Relaxed structures from a DFT study of an O vacancy in amorphous In-Ga-Zn oxide (In:Ga:Zn = 4:1:1)

They can include metastable forms and reference structures, such as a clean host or a free molecule. Learned potentials proposed many of the starting structures, and made any amorphous part.

A periodic cell (Ga12In48O101Zn12), relaxed in HSE06:
173
Lattice="13.1759 0 0 0 13.1759 0 0 0 13.1759" pbc="T T T"
O 1.528 6.644 0.115
O 2.671 1.456 0.403
O 0.992 9.31 0.426
O 4.118 11.339 0.353
In 10.659 12.555 0.432
O 6.218 8.776 0.473
In 7.544 7.136 0.612
O 9.135 5.811 0.655
O 11.948 10.897 0.652
O 5.179 0.695 0.834
O 11.879 1.216 0.853
O 1.322 12.422 0.88
O 12.069 4.848 0.964
O 8.934 8.845 0.993
O 6.786 11.402 1.05
O 12.146 7.418 1.096
In 10.945 9.091 1.097
O 8.015 1.168 1.205
O 0.94 3.058 1.277
Ga 0.48 10.881 1.358
O 4.329 3.373 1.545
O 3.785 6.344 1.6
O 3.334 9.241 1.628
In 3.296 12.87 1.579
In 2.134 7.673 1.893
In 5.213 10.034 1.898
In 6.054 2.24 1.979
Ga 2.611 2.668 1.989
In 12.248 3.037 2.226
Zn 7.144 12.755 2.299
Zn 9.082 2.098 2.539
Ga 12.334 6.103 2.452
In 8.924 5.159 2.625
O 7.231 6.456 2.644
O 7.534 3.421 2.825
O 10.285 3.538 2.821
In 4.31 5.054 3.046
In 9.846 11.604 3.008
O 3.008 1.193 3.145
O 0.788 6.838 3.114
O 10.917 9.722 3.16
O 0.866 10.684 3.152
O 4.148 11.646 3.192
O 10.646 6.414 3.356
O 2.518 3.898 3.483
O 6.284 0.783 3.612
O 12.691 4.655 3.73
O 5.734 8.953 3.72
O 9.491 0.687 3.778
O 12.443 1.826 3.891
O 7.925 11.588 3.877
Ga 7.017 7.593 4.034
Zn 2.606 10.749 4.131
In 10.283 8.155 4.449
O 11.377 12.083 4.392
In 1.439 5.493 4.55
O 8.346 8.781 4.473
Ga 11.172 0.7 4.577
O 5.261 4.089 4.571
Zn 10.837 4.611 4.588
In 12.576 10.416 4.57
O 3.636 6.255 4.76
In 4.647 13.016 4.756
In 2.584 2.305 4.925
In 7.2 3.534 4.906
O 8.86 4.889 4.878
O 2.53 9.011 4.94
Zn 4.248 8.169 4.995
In 7.918 0.192 5.168
O 12.187 8.454 5.294
In 6.936 10.241 5.257
O 6.699 6.878 5.734
In 12.875 2.7 5.787
O 1.111 1.131 5.867
O 4.23 1.564 5.891
O 1.459 3.845 5.941
O 3.141 11.826 5.868
O 6.242 12.224 5.975
O 7.808 2.009 6.096
O 11.144 1.611 6.184
O 5.227 9.431 6.304
O 11.757 4.484 6.361
In 4.835 5.204 6.367
O 1.019 6.527 6.376
O 0.359 10.763 6.437
O 9.988 7.229 6.492
In 1.447 8.677 6.612
In 8.35 5.769 6.748
O 9.182 12.694 6.674
In 12.158 6.958 6.758
O 6.73 4.386 6.921
In 1.582 12.714 7.022
O 7.85 9.675 7.244
O 10.369 10.061 7.269
Zn 3.949 10.572 7.265
Zn 1.693 4.878 7.589
O 4.584 6.835 7.581
In 6.251 8.088 7.576
Ga 4.09 1.999 7.698
Ga 9.35 8.552 7.688
O 3.795 3.849 7.781
Zn 12.178 10.193 7.799
Ga 9.016 11.288 7.823
In 10.429 0.79 7.905
Zn 6.104 12.711 7.884
In 7.534 2.774 8.03
O 9.263 4.344 8.062
Ga 11.105 4.432 8.084
O 13.144 8.454 8.144
O 2.728 9.18 8.262
O 2.853 0.864 8.404
O 5.815 1.456 8.361
O 8.003 7.116 8.432
O 11.831 6.046 8.574
O 12.401 0.856 8.673
O 4.635 11.679 8.734
O 1.255 11.871 8.871
O 7.573 11.838 9.004
O 1.299 3.659 9.132
O 2.039 6.169 9.146
O 10.282 12.122 9.1
O 8.969 1.584 9.174
In 3.677 7.498 9.339
O 11.338 3.312 9.497
O 9.876 8.504 9.502
O 5.534 8.699 9.504
Zn 6.036 10.652 9.64
In 1.283 9.903 9.7
In 0.135 6.763 9.78
In 0.033 2.337 9.929
O 12.361 10.543 9.907
O 7.306 3.587 10.041
In 3.08 4.288 9.982
In 2.956 12.684 10.016
In 12.495 12.578 10.117
Ga 8.786 7.168 10.194
Zn 5.846 1.471 10.303
In 9.388 3.662 10.264
O 4.449 5.809 10.502
In 8.921 12.862 10.495
O 4.641 3.035 10.75
O 9.598 5.696 10.924
O 0.819 8.311 10.949
In 10.702 9.797 10.864
O 0.873 0.525 11.037
O 2.53 10.889 11.035
O 4.471 0.362 11.247
In 6.071 4.591 11.305
O 7.282 0.552 11.534
O 6.301 10.594 11.543
O 10.92 0.146 11.602
O 7.875 7.995 11.567
In 5.792 8.305 11.588
O 12.683 6.023 11.677
O 3.716 8.136 11.733
O 9.371 11.093 11.827
O 12.912 2.839 11.954
O 9.401 2.73 12.15
O 2.634 4.345 12.129
O 11.306 8.367 12.197
Zn 11.16 2.044 12.361
In 5.664 12.351 12.549
In 4.285 2.233 12.632
O 5.95 6.196 12.606
Ga 0.119 7.82 12.642
Ga 7.848 1.928 12.696
In 10.826 6.112 12.69
In 3.632 6.176 12.678
In 2.888 9.832 12.748
O 6.381 3.031 12.875
In 0.655 4.599 12.882
In 7.873 10.094 12.93
In 0.674 1.094 13.088
